Relaxed structures from a DFT study of Si2H6 adsorbed on Mo(110) precovered with 10.7 F per nm²

They can include metastable forms and reference structures, such as a clean host or a free molecule. Learned potentials proposed many of the starting structures, and made any amorphous part.

A slab (F12H6Mo64Si2), relaxed in rev-vdW-DF2 with the first 32 atoms held:
84
Lattice="10.9074 0 0 -3.6358 10.2836 0 0 0 25" pbc="T T F"
Mo 0 0 6
Mo 2.727 0 6
Mo 5.454 0 6
Mo 8.181 0 6
Mo -0.909 2.571 6
Mo 1.818 2.571 6
Mo 4.545 2.571 6
Mo 7.272 2.571 6
Mo -1.818 5.142 6
Mo 0.909 5.142 6
Mo 3.636 5.142 6
Mo 6.363 5.142 6
Mo -2.727 7.713 6
Mo 0 7.713 6
Mo 2.727 7.713 6
Mo 5.454 7.713 6
Mo 0.909 1.285 8.226
Mo 3.636 1.285 8.226
Mo 6.363 1.285 8.226
Mo 9.089 1.285 8.226
Mo 0 3.856 8.226
Mo 2.727 3.856 8.226
Mo 5.454 3.856 8.226
Mo 8.181 3.856 8.226
Mo -0.909 6.427 8.226
Mo 1.818 6.427 8.226
Mo 4.545 6.427 8.226
Mo 7.272 6.427 8.226
Mo -1.818 8.998 8.226
Mo 0.909 8.998 8.226
Mo 3.636 8.998 8.226
Mo 6.363 8.998 8.226
Mo -1.802 5.115 10.427
Mo 3.647 5.118 10.428
Mo 2.72 7.703 10.437
Mo 8.18 7.689 10.443
Mo -3.617 10.27 10.422
Mo 1.825 10.276 10.405
Mo -0.889 2.556 10.488
Mo 1.819 2.57 10.488
Mo 4.554 2.562 10.471
Mo 7.271 2.563 10.478
Mo 6.339 5.137 10.459
Mo 0.876 5.152 10.469
Mo -0.012 7.727 10.523
Mo 5.459 7.713 10.503
Mo -0.899 10.278 10.516
Mo 4.565 10.274 10.487
Mo 3.854 1.237 12.594
Mo 6.373 1.317 12.641
Mo 2.632 3.896 12.602
Mo 8.092 3.854 12.599
Mo 7.435 6.332 12.588
Mo 1.985 6.389 12.596
Mo -1.842 9.066 12.635
Mo 3.578 9.09 12.598
Mo 9.319 1.127 12.651
Mo 0.865 1.25 12.709
Mo 0.073 3.948 12.707
Mo 5.515 3.955 12.712
Mo -1.01 6.386 12.719
Mo 4.436 6.404 12.695
Mo 6.477 8.924 12.677
Mo 1.112 9.021 12.754
F 3.859 2.929 14.045
F 9.333 2.885 14.022
F 7.672 0.456 14.09
F 1.197 2.856 14.149
F 4.693 8.102 14.065
F 6.639 2.892 14.162
F 7.095 7.566 14.238
F -1.117 7.874 14.201
F 1.761 0.206 14.267
F -0.355 5.237 14.321
F 5.168 5.31 14.303
F 1.409 7.461 14.268
H 0.543 9.98 14.399
Si 0.95 9.932 15.919
H 2.393 9.565 15.954
H 4.433 1.098 16.244
H -0.205 7.089 16.781
H -1.908 8.876 16.806
Si -0.497 8.51 17.101
H -0.204 8.777 18.543

A slab (F12H6Mo64Si2), relaxed in rev-vdW-DF2 with the first 32 atoms held:
84
Lattice="10.9074 0 0 -3.6358 10.2836 0 0 0 25" pbc="T T F"
Mo 0 0 6
Mo 2.727 0 6
Mo 5.454 0 6
Mo 8.181 0 6
Mo -0.909 2.571 6
Mo 1.818 2.571 6
Mo 4.545 2.571 6
Mo 7.272 2.571 6
Mo -1.818 5.142 6
Mo 0.909 5.142 6
Mo 3.636 5.142 6
Mo 6.363 5.142 6
Mo -2.727 7.713 6
Mo 0 7.713 6
Mo 2.727 7.713 6
Mo 5.454 7.713 6
Mo 0.909 1.285 8.226
Mo 3.636 1.285 8.226
Mo 6.363 1.285 8.226
Mo 9.089 1.285 8.226
Mo 0 3.856 8.226
Mo 2.727 3.856 8.226
Mo 5.454 3.856 8.226
Mo 8.181 3.856 8.226
Mo -0.909 6.427 8.226
Mo 1.818 6.427 8.226
Mo 4.545 6.427 8.226
Mo 7.272 6.427 8.226
Mo -1.818 8.998 8.226
Mo 0.909 8.998 8.226
Mo 3.636 8.998 8.226
Mo 6.363 8.998 8.226
Mo 0.012 0.015 10.43
Mo 2.736 0 10.416
Mo 5.455 0.009 10.418
Mo 8.186 0.004 10.436
Mo -1.805 5.134 10.419
Mo 3.655 5.133 10.424
Mo 7.282 2.548 10.522
Mo 1.811 2.571 10.492
Mo 4.555 2.578 10.485
Mo 0.942 5.149 10.457
Mo 6.384 5.133 10.483
Mo -2.703 7.7 10.471
Mo 0.01 7.704 10.488
Mo 2.737 7.714 10.482
Mo 5.465 7.705 10.487
Mo -0.897 2.57 10.555
Mo 3.699 1.133 12.583
Mo -0.037 3.885 12.628
Mo -0.826 6.378 12.632
Mo 4.572 6.367 12.61
Mo 0.895 9.02 12.617
Mo 3.545 9.011 12.582
Mo 6.313 8.978 12.599
Mo -1.917 9.052 12.617
Mo 0.961 1.11 12.718
Mo 6.43 1.237 12.691
Mo 5.357 3.776 12.671
Mo 2.756 3.902 12.694
Mo 8.21 3.931 12.688
Mo 1.99 6.26 12.682
Mo 7.512 6.284 12.671
Mo 9.14 1.035 12.757
F 4.842 8.126 14.018
F 1.315 3.07 14.054
F 6.759 3.11 14.093
F 5.944 5.727 14.096
F 7.559 8.1 14.081
F -0.617 8.229 14.051
F 2.151 8.153 14.082
F 9.513 3.485 14.228
F 0.525 5.918 14.23
F 7.747 0.795 14.327
F 4.034 3.727 14.343
F -0.337 1.036 14.351
H 2.997 1.082 14.358
H 5.392 1.332 15.477
Si 3.937 1.058 15.654
H 3.304 2.204 16.368
H 0.768 8.241 16.448
H -1.575 8.968 16.632
Si -0.146 9.351 16.825
H 0.073 9.716 18.257

A slab (F12H6Mo64Si2), relaxed in rev-vdW-DF2 with the first 32 atoms held:
84
Lattice="10.9074 0 0 -3.6358 10.2836 0 0 0 25" pbc="T T F"
Mo 0 0 6
Mo 2.727 0 6
Mo 5.454 0 6
Mo 8.181 0 6
Mo -0.909 2.571 6
Mo 1.818 2.571 6
Mo 4.545 2.571 6
Mo 7.272 2.571 6
Mo -1.818 5.142 6
Mo 0.909 5.142 6
Mo 3.636 5.142 6
Mo 6.363 5.142 6
Mo -2.727 7.713 6
Mo 0 7.713 6
Mo 2.727 7.713 6
Mo 5.454 7.713 6
Mo 0.909 1.285 8.226
Mo 3.636 1.285 8.226
Mo 6.363 1.285 8.226
Mo 9.089 1.285 8.226
Mo 0 3.856 8.226
Mo 2.727 3.856 8.226
Mo 5.454 3.856 8.226
Mo 8.181 3.856 8.226
Mo -0.909 6.427 8.226
Mo 1.818 6.427 8.226
Mo 4.545 6.427 8.226
Mo 7.272 6.427 8.226
Mo -1.818 8.998 8.226
Mo 0.909 8.998 8.226
Mo 3.636 8.998 8.226
Mo 6.363 8.998 8.226
Mo 2.728 0.003 10.408
Mo 7.284 2.575 10.449
Mo 0.924 5.118 10.434
Mo 6.37 5.123 10.418
Mo 5.438 7.705 10.449
Mo 4.533 10.283 10.423
Mo 1.844 2.548 10.513
Mo -0.902 2.56 10.478
Mo 4.564 2.571 10.503
Mo -1.816 5.145 10.463
Mo 3.622 5.145 10.474
Mo -2.714 7.702 10.492
Mo 0.005 7.693 10.462
Mo 2.739 7.707 10.497
Mo -3.619 10.267 10.48
Mo 1.837 10.282 10.513
Mo 0.855 9.012 12.5
Mo 6.524 1.228 12.639
Mo 9.149 1.299 12.593
Mo -0.035 3.849 12.611
Mo 8.189 3.84 12.644
Mo 5.406 3.882 12.632
Mo 4.724 6.391 12.618
Mo 7.229 6.393 12.608
Mo 6.294 9.088 12.571
Mo 1.142 1.104 12.687
Mo 2.805 3.95 12.709
Mo -0.715 6.314 12.683
Mo 1.754 6.351 12.688
Mo -1.731 8.959 12.671
Mo 3.624 1.19 12.777
Mo 3.776 9.025 12.788
F 1.205 2.918 14.043
F 1.948 8.039 14.018
F 7.476 8.094 14.009
F 10.406 0.481 14.105
F 3.982 2.923 14.142
F 9.416 2.945 14.104
F 6.654 3.044 14.115
F 8.409 5.509 14.1
H 4.266 0.208 14.319
F 2.46 5.293 14.332
F 4.42 7.586 14.294
F -0.908 7.765 14.252
F 6.915 0.057 14.378
Si 4.124 0.371 15.895
H -2.473 9.58 16.103
H 4.978 1.541 16.236
H 1.262 1.742 16.332
H 1.153 9.378 16.279
Si 1.915 0.45 16.671
H 2.006 0.305 18.156

A slab (F12H6Mo64Si2), relaxed in rev-vdW-DF2 with the first 32 atoms held:
84
Lattice="10.9074 0 0 -3.6358 10.2836 0 0 0 25" pbc="T T F"
Mo 0 0 6
Mo 2.727 0 6
Mo 5.454 0 6
Mo 8.181 0 6
Mo -0.909 2.571 6
Mo 1.818 2.571 6
Mo 4.545 2.571 6
Mo 7.272 2.571 6
Mo -1.818 5.142 6
Mo 0.909 5.142 6
Mo 3.636 5.142 6
Mo 6.363 5.142 6
Mo -2.727 7.713 6
Mo 0 7.713 6
Mo 2.727 7.713 6
Mo 5.454 7.713 6
Mo 0.909 1.285 8.226
Mo 3.636 1.285 8.226
Mo 6.363 1.285 8.226
Mo 9.089 1.285 8.226
Mo 0 3.856 8.226
Mo 2.727 3.856 8.226
Mo 5.454 3.856 8.226
Mo 8.181 3.856 8.226
Mo -0.909 6.427 8.226
Mo 1.818 6.427 8.226
Mo 4.545 6.427 8.226
Mo 7.272 6.427 8.226
Mo -1.818 8.998 8.226
Mo 0.909 8.998 8.226
Mo 3.636 8.998 8.226
Mo 6.363 8.998 8.226
Mo 0.016 0.016 10.436
Mo 5.452 0.01 10.425
Mo 8.188 0.002 10.436
Mo -1.806 5.136 10.418
Mo 3.655 5.131 10.426
Mo -0.911 10.278 10.407
Mo 1.816 2.566 10.494
Mo 4.555 2.583 10.477
Mo 7.282 2.552 10.518
Mo 0.943 5.148 10.462
Mo 6.383 5.132 10.481
Mo -2.702 7.696 10.473
Mo 0.013 7.708 10.497
Mo 2.741 7.714 10.478
Mo 5.467 7.706 10.485
Mo -0.897 2.568 10.551
Mo 3.694 1.176 12.583
Mo -0.048 3.88 12.628
Mo -0.83 6.373 12.64
Mo 4.57 6.378 12.611
Mo 0.9 9.025 12.603
Mo 3.554 9.002 12.582
Mo 6.319 8.971 12.592
Mo -1.911 9.063 12.627
Mo 0.997 1.122 12.728
Mo 9.144 1.05 12.74
Mo 6.447 1.238 12.662
Mo 5.348 3.786 12.673
Mo 2.754 3.897 12.7
Mo 8.211 3.929 12.686
Mo 1.992 6.264 12.68
Mo 7.508 6.286 12.669
F 4.842 8.131 14.031
F -0.623 8.179 14.031
F 1.295 3.099 14.066
F 6.746 3.089 14.091
F 5.929 5.7 14.092
F 7.56 8.092 14.079
F 2.136 8.181 14.092
F 9.502 3.477 14.234
F 0.532 5.897 14.224
F 7.733 0.77 14.309
F -0.338 1.022 14.338
H 4.532 1.116 14.306
F 4.02 3.682 14.356
Si 3.704 0.969 15.665
H 2.372 1.629 15.698
H -0.061 9.785 15.886
H 6.608 1.3 16.869
H 5.368 3.416 16.86
Si 5.288 1.951 17.102
H 4.833 1.684 18.498

A slab (F12H6Mo64Si2), relaxed in rev-vdW-DF2 with the first 32 atoms held:
84
Lattice="10.9074 0 0 -3.6358 10.2836 0 0 0 25" pbc="T T F"
Mo 0 0 6
Mo 2.727 0 6
Mo 5.454 0 6
Mo 8.181 0 6
Mo -0.909 2.571 6
Mo 1.818 2.571 6
Mo 4.545 2.571 6
Mo 7.272 2.571 6
Mo -1.818 5.142 6
Mo 0.909 5.142 6
Mo 3.636 5.142 6
Mo 6.363 5.142 6
Mo -2.727 7.713 6
Mo 0 7.713 6
Mo 2.727 7.713 6
Mo 5.454 7.713 6
Mo 0.909 1.285 8.226
Mo 3.636 1.285 8.226
Mo 6.363 1.285 8.226
Mo 9.089 1.285 8.226
Mo 0 3.856 8.226
Mo 2.727 3.856 8.226
Mo 5.454 3.856 8.226
Mo 8.181 3.856 8.226
Mo -0.909 6.427 8.226
Mo 1.818 6.427 8.226
Mo 4.545 6.427 8.226
Mo 7.272 6.427 8.226
Mo -1.818 8.998 8.226
Mo 0.909 8.998 8.226
Mo 3.636 8.998 8.226
Mo 6.363 8.998 8.226
Mo 1.804 2.563 10.438
Mo 4.539 2.575 10.437
Mo 7.307 2.558 10.427
Mo 9.088 5.136 10.447
Mo 6.331 5.179 10.449
Mo 5.495 7.687 10.45
Mo 5.453 0.024 10.484
Mo 8.153 0.016 10.473
Mo -0.897 2.535 10.469
Mo 0.906 5.145 10.457
Mo 3.622 5.176 10.467
Mo -2.698 7.686 10.526
Mo 0.016 7.694 10.499
Mo 2.737 7.714 10.478
Mo -0.911 10.277 10.456
Mo 7.264 10.252 10.465
Mo 5.551 3.759 12.512
Mo 8.086 3.934 12.518
Mo 3.724 8.897 12.547
Mo 3.656 1.334 12.637
Mo 0.002 3.855 12.618
Mo 2.681 3.851 12.62
Mo 0.897 9.01 12.616
Mo 6.36 9.106 12.59
Mo 9.025 1.195 12.702
Mo 0.994 1.284 12.691
Mo 6.308 1.41 12.749
Mo -1.69 9.004 12.656
Mo -0.858 6.319 12.768
Mo 7.301 6.339 12.764
Mo 1.805 6.367 12.756
Mo 4.563 6.546 12.767
H 2.227 0.5 13.776
F 9.209 3.031 14.005
F 4.391 4.513 14.012
F 7.68 8.357 14.039
F 2.394 9.294 14.1
F 10.349 0.442 14.158
F 7.644 1.094 14.293
F 4.845 1.403 14.34
F 8.708 6.038 14.338
F 5.938 6.488 14.327
F 3.129 6.729 14.32
F -0.395 8.801 14.301
F 0.509 6.417 14.368
H 0.236 4.069 14.546
H 2.489 3.853 14.618
Si 1.29 2.873 14.66
Si 1.099 2.005 16.837
H 2.097 0.904 16.938
H -0.291 1.492 16.975
H 1.378 3.077 17.832

A slab (F12H6Mo64Si2), relaxed in rev-vdW-DF2 with the first 32 atoms held:
84
Lattice="10.9074 0 0 -3.6358 10.2836 0 0 0 25" pbc="T T F"
Mo 0 0 6
Mo 2.727 0 6
Mo 5.454 0 6
Mo 8.181 0 6
Mo -0.909 2.571 6
Mo 1.818 2.571 6
Mo 4.545 2.571 6
Mo 7.272 2.571 6
Mo -1.818 5.142 6
Mo 0.909 5.142 6
Mo 3.636 5.142 6
Mo 6.363 5.142 6
Mo -2.727 7.713 6
Mo 0 7.713 6
Mo 2.727 7.713 6
Mo 5.454 7.713 6
Mo 0.909 1.285 8.226
Mo 3.636 1.285 8.226
Mo 6.363 1.285 8.226
Mo 9.089 1.285 8.226
Mo 0 3.856 8.226
Mo 2.727 3.856 8.226
Mo 5.454 3.856 8.226
Mo 8.181 3.856 8.226
Mo -0.909 6.427 8.226
Mo 1.818 6.427 8.226
Mo 4.545 6.427 8.226
Mo 7.272 6.427 8.226
Mo -1.818 8.998 8.226
Mo 0.909 8.998 8.226
Mo 3.636 8.998 8.226
Mo 6.363 8.998 8.226
Mo 0.015 0.003 10.386
Mo 5.462 0.007 10.437
Mo -1.795 5.14 10.416
Mo 3.645 5.14 10.445
Mo -0.911 10.262 10.403
Mo 8.179 0.024 10.451
Mo 1.806 2.569 10.458
Mo 4.572 2.56 10.486
Mo 7.269 2.574 10.518
Mo 9.99 2.584 10.482
Mo 0.921 5.13 10.479
Mo 6.386 5.155 10.465
Mo -2.719 7.717 10.466
Mo 0.023 7.693 10.494
Mo 2.755 7.689 10.516
Mo 5.471 7.709 10.51
Mo 3.69 1.102 12.599
Mo 9.212 1.124 12.59
Mo 0.935 1.258 12.602
Mo 2.711 3.792 12.624
Mo 5.354 3.803 12.602
Mo -0.87 6.393 12.614
Mo -1.885 9.015 12.62
Mo 0.894 9.006 12.632
Mo 3.542 9.034 12.639
Mo 6.35 9.071 12.639
Mo -0.059 3.8 12.682
Mo 8.192 3.965 12.708
Mo 2.011 6.279 12.731
Mo 4.633 6.289 12.739
Mo 7.438 6.286 12.651
Mo 6.427 1.06 12.918
H 2.222 0.437 13.738
F -0.615 8.081 14.035
F 1.242 2.956 14.11
F 6.735 3.236 14.079
F 0.419 5.676 14.134
F 2.129 8.144 14.086
F 4.91 8.327 14.057
F 7.612 8.314 14.124
F 4.025 3.559 14.235
F 8.171 1.203 14.322
F 9.48 3.663 14.299
F 6.122 6.051 14.258
F 3.347 6.033 14.357
H 6.105 0.734 14.82
Si 4.54 0.689 14.975
H 0.776 9.602 15.569
Si 4.191 2.229 16.741
H 2.799 2.758 16.675
H 5.189 3.331 16.692
H 4.361 1.447 18.004

A slab (F12Mo64), relaxed in rev-vdW-DF2 with the first 32 atoms held:
76
Lattice="10.9074 0 0 -3.6358 10.2836 0 0 0 25" pbc="T T F"
Mo 0 0 6
Mo 2.727 0 6
Mo 5.454 0 6
Mo 8.181 0 6
Mo -0.909 2.571 6
Mo 1.818 2.571 6
Mo 4.545 2.571 6
Mo 7.272 2.571 6
Mo -1.818 5.142 6
Mo 0.909 5.142 6
Mo 3.636 5.142 6
Mo 6.363 5.142 6
Mo -2.727 7.713 6
Mo 0 7.713 6
Mo 2.727 7.713 6
Mo 5.454 7.713 6
Mo 0.909 1.285 8.226
Mo 3.636 1.285 8.226
Mo 6.363 1.285 8.226
Mo 9.089 1.285 8.226
Mo 0 3.856 8.226
Mo 2.727 3.856 8.226
Mo 5.454 3.856 8.226
Mo 8.181 3.856 8.226
Mo -0.909 6.427 8.226
Mo 1.818 6.427 8.226
Mo 4.545 6.427 8.226
Mo 7.272 6.427 8.226
Mo -1.818 8.998 8.226
Mo 0.909 8.998 8.226
Mo 3.636 8.998 8.226
Mo 6.363 8.998 8.226
Mo 0.019 0.013 10.444
Mo 2.746 0.005 10.431
Mo 5.457 0 10.42
Mo 8.189 0.008 10.437
Mo -1.806 5.139 10.416
Mo 3.647 5.138 10.415
Mo 7.291 2.549 10.505
Mo -0.895 2.57 10.544
Mo 1.821 2.57 10.485
Mo 4.56 2.57 10.472
Mo 6.382 5.142 10.469
Mo 0.937 5.164 10.459
Mo -2.699 7.697 10.475
Mo 0.016 7.704 10.507
Mo 2.74 7.712 10.499
Mo 5.465 7.703 10.49
Mo 3.767 1.185 12.604
Mo 2.734 3.85 12.641
Mo 5.36 3.817 12.613
Mo -0.049 3.871 12.611
Mo 8.203 3.902 12.649
Mo 4.573 6.32 12.64
Mo -1.874 9.039 12.634
Mo 3.573 9.003 12.588
Mo 6.308 8.973 12.594
Mo 0.99 1.105 12.706
Mo 6.475 1.202 12.671
Mo 1.99 6.246 12.69
Mo 7.499 6.284 12.677
Mo -0.853 6.355 12.657
Mo 0.861 9.085 12.662
Mo 9.159 1.044 12.784
F 1.289 3.013 14.019
F 6.708 3.077 14.037
F 4.847 8.104 14.025
F 3.918 2.917 14.137
F 5.948 5.712 14.141
F 7.572 8.128 14.073
F -0.591 8.177 14.06
F 2.153 8.18 14.07
F 9.482 3.292 14.161
F 0.526 5.879 14.228
F 7.759 0.809 14.338
F -0.299 0.92 14.346
